Relaxed point defects in Li2SiO3 (Cmc21)

Each is one defect in a periodic cell, named by the atoms that it adds and removes. Nearby atoms may have rearranged, and its site needn't be the most stable one. Unless it was free, the lattice is the bulk crystal's, which may come from another functional.

One Si vacancy (Li32O48Si15, net moment 2 μB), relaxed in r2SCAN:
95
Lattice="0 -10.7273 0 0 5.3637 -9.3301 9.3537 -16.091 0" pbc="T T T"
Si 0 4.376 -9.277
O 4.635 -14.045 -7.685
O 4.719 -8.681 -7.685
O 0 -6.172 -7.697
O 0 -0.594 -7.687
O 8.749 -19.608 -7.446
O 7.979 -14.424 -7.396
O 6.041 -11.779 -7.417
O 3.336 -11.736 -7.405
O 3.313 -6.415 -7.417
O 6.018 -6.372 -7.405
O 0.605 -3.517 -7.446
O 1.375 1.667 -7.396
Li 7.733 -17.655 -7.003
Li 6.299 -15.214 -7.001
Si 4.682 -12.499 -7.01
Li 7.861 -12.476 -6.965
Li 6.177 -9.994 -6.974
Li 3.054 -9.85 -7.001
Li 1.493 -7.113 -6.965
Si 4.671 -7.135 -7.01
Li 3.177 -4.63 -6.974
Li 1.621 -1.564 -7.003
Si 0 0.969 -7.015
O 4.679 -12.789 -5.36
O 4.674 -7.425 -5.36
O 0 0.629 -5.364
O 7.995 -17.754 -5.132
O 6.023 -15.081 -5.062
O 3.331 -9.718 -5.062
O 6.052 -9.689 -5.115
O 0 -4.633 -5.051
O 3.302 -4.325 -5.115
O 1.359 -1.663 -5.132
O 8.007 -12.375 -4.993
O 1.347 -7.011 -4.993
Li 6.3 -16.948 -4.664
Si 4.664 -14.332 -4.688
Li 7.729 -14.214 -4.658
Li 3.054 -11.584 -4.664
Si 4.69 -8.969 -4.688
Li 1.625 -8.85 -4.658
Si 0 -6.18 -4.66
Si 0 -0.929 -4.723
Li 7.844 -19.678 -4.63
Li 6.352 -11.547 -4.646
Li 3.001 -6.183 -4.646
Li 1.51 -3.587 -4.63
O 0 -0.648 -3.075
O 4.668 -14.047 -3.033
O 4.685 -8.683 -3.033
O 0 -6.061 -2.912
O 6.031 -17.13 -2.75
O 3.322 -11.766 -2.75
O 7.979 -19.815 -2.68
O 7.989 -14.459 -2.663
O 6.032 -11.754 -2.727
O 1.365 -9.096 -2.663
O 3.322 -6.39 -2.727
O 1.374 -3.724 -2.68
Li 6.264 -15.29 -2.38
Si 4.677 -12.504 -2.352
Li 7.772 -12.524 -2.435
Li 3.09 -9.927 -2.38
Li 1.582 -7.161 -2.435
Si 4.677 -7.14 -2.352
Si 0 -4.476 -2.362
Li 7.735 -17.968 -2.327
Li 6.318 -9.899 -2.3
Li 3.036 -4.535 -2.3
Li 1.619 -1.877 -2.327
Si 0 0.852 -2.342
O 4.666 -18.176 -0.699
O 4.687 -12.812 -0.699
O 0 -10.145 -0.698
O 0 -4.751 -0.677
O 7.994 -17.767 -0.484
Li 7.752 -14.282 -0.524
O 1.36 -12.403 -0.484
Li 1.602 -8.919 -0.524
O 7.997 -23.148 -0.355
O 6.009 -20.459 -0.384
O 3.345 -15.095 -0.384
O 6.066 -15.083 -0.382
O 3.288 -9.72 -0.382
O 1.357 -7.057 -0.355
Li 7.731 -19.592 -0.024
Li 6.361 -16.966 -0.006
Si 4.697 -14.345 -0.012
Li 2.993 -11.602 -0.006
Li 6.291 -11.583 -0.017
Si 4.657 -8.982 -0.012
Si 0 -6.277 -0.022
Li 3.063 -6.22 -0.017
Li 1.622 -3.501 -0.024
